Relaxed structures: I41/a BaMoO4(101) on Cmcm Ta3N5(001)

1 cell of BaMoO4(101) on 2 of Ta3N5(001), with [010] along [1-10]; the film is strained by +5.0% and −2.0% in the plane and −0.8% along its normal. The learned potential PET-MAD placed the film on the substrate, for up to three pairs of terminations. DFT then relaxed up to 6 Å on each side of the interface, with the rest of the substrate held and the rest of the film rigid, and the same atoms of each slab alone.

The interface (8 Ba, 8 Mo, 50 N, 32 O and 30 Ta atoms), relaxed in r2SCAN+rVV10:
128
Lattice="-1.937 5.1202 0 -5.811 -5.1202 0 0 0 60.48" pbc="T T F"
N -3.877 -3.101 7.735
N -1.94 2.02 7.735
Ta -5.814 -3.659 8
Ta -3.877 1.461 8
N -3.876 -0.303 8.457
N -1.939 4.817 8.457
Ta -3.875 -1.88 9.56
Ta -1.938 3.241 9.56
N -5.812 -2.613 9.67
N -3.875 2.507 9.67
N -3.872 -0.463 11.068
N -1.935 4.658 11.068
N -3.875 -3.133 11.471
N -1.938 1.987 11.471
Ta -5.809 -3.74 11.669
Ta -3.872 1.381 11.669
Ta -3.874 -1.368 12.882
Ta -1.937 3.752 12.882
N -5.811 -1.963 13.022
N -3.874 3.158 13.022
N -5.811 -4.639 13.489
N -3.874 0.482 13.489
Ta -5.811 -3.104 14.833
N -3.874 -2.426 14.833
Ta -3.874 2.016 14.833
N -1.937 2.694 14.833
N -5.811 -4.639 16.177
N -3.874 0.482 16.177
N -5.811 -1.963 16.645
N -3.874 3.158 16.645
Ta -3.874 -1.368 16.785
Ta -1.937 3.752 16.785
Ta -5.811 -3.752 18.018
Ta -3.874 1.368 18.018
N -3.874 -3.158 18.158
N -1.937 1.963 18.158
N -3.874 -0.482 18.625
N -1.937 4.639 18.625
N -5.811 -2.694 19.969
Ta -3.874 -2.016 19.969
N -3.874 2.426 19.969
Ta -1.937 3.104 19.969
N -3.874 -0.482 21.313
N -1.937 4.639 21.313
N -3.874 -3.158 21.78
N -1.937 1.963 21.78
Ta -5.811 -3.752 21.921
Ta -3.874 1.368 21.921
Ta -3.874 -1.368 23.154
Ta -1.937 3.752 23.154
N -5.811 -1.963 23.294
N -3.874 3.158 23.294
N -5.811 -4.639 23.761
N -3.874 0.482 23.761
Ta -5.811 -3.104 25.105
N -3.874 -2.426 25.105
Ta -3.874 2.016 25.105
N -1.937 2.694 25.105
N -5.811 -4.639 26.449
N -3.874 0.482 26.449
N -5.811 -1.963 26.917
N -3.874 3.158 26.917
Ta -3.874 -1.368 27.057
Ta -1.937 3.752 27.057
Ta -5.824 -3.717 28.267
Ta -3.862 1.39 28.267
N -1.935 1.966 28.415
N -3.876 -3.142 28.456
N -3.875 -0.463 28.879
N -1.928 4.653 28.891
N -3.836 2.496 30.248
N -5.849 -2.662 30.27
Ta -3.881 -1.939 30.305
Ta -1.931 3.282 30.334
N -3.9 -0.488 31.613
N -1.919 4.612 31.688
Ta -3.897 1.332 31.935
Ta -5.779 -3.799 31.987
N -3.872 -3.226 31.986
N -1.937 1.828 32.227
O -5.915 -3.294 33.947
O -3.792 1.594 33.927
Ba -3.893 -1.567 34.145
Mo -1.929 1.653 34.397
O -5.98 -0.141 34.921
O -1.883 0.019 35.033
O -2.029 2.721 35.772
O -3.416 -2.876 36.384
Mo -5.746 0.524 36.503
O -4.444 -0.42 37.273
O -7.246 0.366 37.459
Ba -1.777 -1.067 37.569
Ba -5.695 -2.462 38.845
O -4.947 2.025 39.115
O -2.238 1.138 39.312
O -2.038 4.058 39.818
Mo -3.814 1.111 40.121
O -4.339 -0.567 40.336
O -5.332 -3.76 41.213
Mo -1.981 4.802 41.428
O -3.761 1.856 41.73
O -1.619 -0.343 42.239
O -6.661 -1.235 42.434
Ba -3.979 -1.863 42.705
Ba -2.105 1.819 43.913
O -5.231 -3.934 44.182
O -4.459 0.299 44.38
O -2.322 -1.901 44.886
Mo -6.036 0.272 45.188
O -6.56 -1.406 45.404
O -1.742 0.521 46.28
Mo -2.265 -1.157 46.496
O -5.982 1.017 46.798
O -3.841 -1.182 47.306
O -3.072 3.047 47.502
Ba -6.2 -2.702 47.773
Ba -4.391 0.957 49
O -1.66 0.487 49.328
O -6.711 -0.524 49.458
O -4.456 -2.653 50.079
Mo -2.495 4.559 50.236
O -3.042 2.871 50.32
O -4.001 -0.156 51.463
Mo -4.412 -1.886 51.69
O -0.577 -0.023 51.907
O -5.981 -2.079 52.461
Ba -2.503 1.757 52.554
O -3.135 -2.567 52.691

The strained slab of I41/a BaMoO4(101) alone (8 Ba, 8 Mo and 32 O atoms), relaxed in r2SCAN+rVV10:
48
Lattice="-1.937 5.1202 0 -5.811 -5.1202 0 0 0 32" pbc="T T F"
O -2.917 2.539 6.623
Ba -3.557 -1.799 6.768
O -5.888 -3.086 6.862
O -5.489 -0.028 7.407
Mo -1.649 1.851 7.632
O -2.068 0.123 7.859
O -4.928 2.197 8.985
Mo -5.494 0.515 9.077
O -1.604 2.619 9.24
O -7.093 0.487 9.845
O -4.394 -0.538 9.984
Ba -1.667 -0.997 10.315
Ba -5.666 -2.465 11.536
O -4.918 2.022 11.806
O -2.209 1.135 12.003
O -2.009 4.055 12.509
Mo -3.785 1.108 12.812
O -4.31 -0.57 13.027
O -5.303 -3.763 13.904
Mo -1.952 4.799 14.119
O -3.732 1.853 14.421
O -1.591 -0.346 14.93
O -6.633 -1.237 15.125
Ba -3.95 -1.866 15.396
Ba -2.076 1.817 16.604
O -5.202 -3.937 16.873
O -4.43 0.296 17.071
O -2.293 -1.904 17.576
Mo -6.007 0.269 17.879
O -6.531 -1.409 18.095
O -1.713 0.518 18.971
Mo -2.237 -1.16 19.187
O -5.953 1.015 19.489
O -3.812 -1.184 19.998
O -3.043 3.044 20.193
Ba -6.171 -2.705 20.464
Ba -4.362 0.954 21.691
O -1.631 0.485 22.019
O -6.682 -0.527 22.149
O -4.427 -2.656 22.77
Mo -2.466 4.556 22.927
O -3.013 2.868 23.011
O -3.972 -0.158 24.154
Mo -4.383 -1.889 24.381
O -0.548 -0.025 24.598
O -5.952 -2.082 25.152
Ba -2.474 1.754 25.245
O -3.107 -2.57 25.382
